Relaxed structures: CdSiF6

In CdSiF6, every F atom was replaced by Cl or Br. Each began in the structure of CdSiF6, and the atoms and the lattice relaxed within its symmetry.

CdSiF6 (R-3), relaxed in SG4 (VASP):
{"group": "R-3", "cell": {"a": 5.161, "c": 13.622}, "sites": [["Cd", "3a", 0, 0, 0], ["F", "18f", 0.0203, 0.2794, 0.5721], ["Si", "3b", 0, 0, 0.5]]}

CdSiF6 (R-3), relaxed in r2SCAN+D3(BJ)-ATM (our DFT code):
{"group": "R-3", "cell": {"a": 4.948, "c": 13.619}, "sites": [["Cd", "3a", 0, 0, 0], ["F", "18f", 0.0064, 0.7242, 0.4282], ["Si", "3b", 0, 0, 0.5]]}

CdSiCl6 (R-3), relaxed in SG4 (VASP):
{"group": "R-3", "cell": {"a": 6.088, "c": 16.479}, "sites": [["Cd", "3a", 0, 0, 0], ["Cl", "18f", 0.0127, 0.3053, 0.4234], ["Si", "3b", 0, 0, 0.5]]}

CdSiBr6 (R-3), relaxed in SG4 (VASP):
{"group": "R-3", "cell": {"a": 6.479, "c": 17.544}, "sites": [["Br", "18f", 0.0135, 0.7012, 0.4221], ["Cd", "3a", 0, 0, 0], ["Si", "3b", 0, 0, 0.5]]}

CdSiBr6 (R-3), relaxed in r2SCAN+D3(BJ)-ATM (our DFT code):
{"group": "R-3", "cell": {"a": 6.466, "c": 17.686}, "sites": [["Br", "18f", 0.0152, 0.7007, 0.4222], ["Cd", "3a", 0, 0, 0], ["Si", "3b", 0, 0, 0.5]]}
